Relaxed surfaces of K2Na2GaVN4 (P21/c)

Miller indices refer to the conventional cell with roughly a = 5.1 Å, b = 11.6 Å, c = 10.3 Å, beta = 91.7°. A slab's termination, or an adsorbate's site, needn't be the most stable one. Unless it was free, the lattice is the bulk crystal's, which may come from another functional.

A (112) slab (16 Ga, 32 K, 64 N, 32 Na and 16 V atoms), relaxed in r2SCAN with the first 60 atoms held:
160
Lattice="12.7113 0 0 -4.2535 14.1319 0 0 0 29.1672" pbc="T T F"
N -0.748 5.291 12.13
Na 11.322 2.993 12.232
N 0.228 12.358 12.159
Ga -1.195 13.695 12.167
N -1.619 8.173 12.404
N 3.295 5.575 12.461
N 3.373 1.509 12.564
Ga 9.013 0.299 12.724
Na 4.716 3.473 12.8
Na 7.874 4.251 12.943
N 2.17 8.853 12.861
N 6.166 13.003 12.881
Ga 3.577 7.425 13.018
N 9.218 6.215 13.179
N 9.295 2.149 13.281
N -2.755 13.683 13.338
Na 1.268 4.73 13.51
N 0.626 2.432 13.612
Ga 9.532 8.161 13.575
N 8.109 9.498 13.584
K 5.478 10.084 13.732
Na 8.191 12.052 13.729
V 2.004 1.272 13.764
K 6.579 6.691 13.763
N 7.531 0.077 14.109
N 6.519 2.916 14.338
Na 1.456 12.493 14.255
K -0.171 6.98 14.441
V 7.958 1.781 14.538
K -1.122 10.418 14.458
V 2.566 9.147 14.629
K 11.646 0.51 14.709
K 10.695 3.948 14.726
N 4.005 8.011 14.829
Na 4.814 12.567 14.912
N 2.993 10.851 15.058
K 5.046 0.844 15.436
K 3.945 4.237 15.404
V 8.52 9.656 15.403
Na -1.92 13.007 15.438
N 2.415 1.43 15.583
Ga 0.992 2.767 15.592
N 9.897 8.495 15.555
Na 9.256 6.197 15.657
N 9.026 11.377 15.829
N 1.229 8.779 15.886
N 1.306 4.713 15.989
Ga 6.947 3.503 16.149
Na 2.65 6.677 16.224
N 8.354 2.075 16.306
N 0.104 12.057 16.286
Na 5.808 7.455 16.367
Ga 1.51 10.629 16.443
N 7.151 9.419 16.603
N 7.229 5.353 16.706
N -0.568 2.755 16.763
Na -0.798 7.935 16.935
N -1.44 5.636 17.037
Ga 7.465 11.365 17
N 6.043 12.702 17.009
K 0.368 7.556 7.829
N 8.316 2.054 7.949
V 6.873 2.933 7.871
Na 2.613 4.328 8.233
K -2.551 11.23 8.167
N 7.095 4.62 8.287
K 4.601 7.8 8.311
Na 9.4 4.53 8.36
K 3.902 11.626 8.381
N 1.275 2.262 8.64
V -0.084 3.283 8.625
N 2.365 9.211 8.656
N 0.368 4.991 8.846
Na 10.129 0.878 9.047
Na -3.481 14.1 8.982
Na 6.917 0.25 9.117
N 5.631 2.357 9.056
Ga 1.141 10.469 9.076
Na 3.587 1.184 9.268
N 1.39 12.4 9.406
N 4.054 5.502 9.529
N 8.257 9.787 9.502
Ga 5.578 4.282 9.558
Ga 7.131 11.184 9.651
N 11.344 2.987 9.82
N 7.199 13.085 9.85
N -0.627 10.45 9.85
K 7.605 6.801 9.958
Na -2.376 8.641 10.018
N 10.17 6.23 10.148
Ga -1.084 5 10.213
N -1.548 13.331 10.162
V -0.148 12.197 10.35
K 8.513 2.832 10.648
Na 3.675 9.32 10.748
N 5.392 11.07 10.71
K 1.469 6.925 10.761
N 4.423 13.982 10.838
K 2.086 3.473 11.112
V 5.787 12.776 11.089
V 4.623 5.896 11.232
N 6.068 4.786 11.388
K -0.065 0.655 11.469
Na 6.877 9.174 11.473
N 5.029 7.622 11.597
K -2.918 11.041 11.574
K 5.934 0.899 11.862
Na 0.194 9.6 11.919
K 2.857 11.803 11.945
V 10.577 6.464 11.977
Na 10.329 1.328 17.248
V -0.053 4.464 17.19
K 3.414 13.257 17.222
K 4.59 10.029 17.305
N 5.495 3.306 17.57
K -3.523 14.018 17.593
Na 3.646 1.754 17.694
K -2.122 10.273 17.698
N 4.456 6.141 17.779
V 5.901 5.032 17.936
K 8.438 7.455 18.056
V 0.483 12.284 18.078
N 1.847 11.078 18.33
Na 6.849 1.608 18.42
K 9.055 4.003 18.406
K 2.011 8.096 18.519
N 0.879 13.99 18.457
V 6.418 12.862 18.817
N 0.354 4.698 19.019
Ga -1.103 5.928 18.954
N 7.818 11.729 19.005
Na 0.189 2.287 19.149
K 2.919 4.127 19.209
N 11.151 0.478 19.317
N -0.82 7.941 19.347
N -0.929 11.975 19.318
Ga -0.861 13.876 19.516
N 6.47 5.425 19.638
Ga 4.946 6.646 19.609
N 2.266 1.14 19.665
N 4.88 12.659 19.761
Na 6.937 9.744 19.9
Ga 9.383 0.459 20.091
N 4.893 8.571 20.111
Na 0.394 10.05 20.12
Na 3.607 10.678 20.05
Na -2.959 10.96 20.185
N 10.156 5.937 20.321
N 8.158 1.717 20.511
V -2.104 7.645 20.542
N 9.249 8.666 20.527
Na 1.124 6.397 20.807
K 2.368 13.434 20.786
K 5.923 3.128 20.856
N 3.429 6.307 20.881
Na 7.911 6.6 20.935
K -3.89 13.83 21
N 2.208 8.874 21.219
K 10.156 3.372 21.338
V 3.651 7.995 21.296
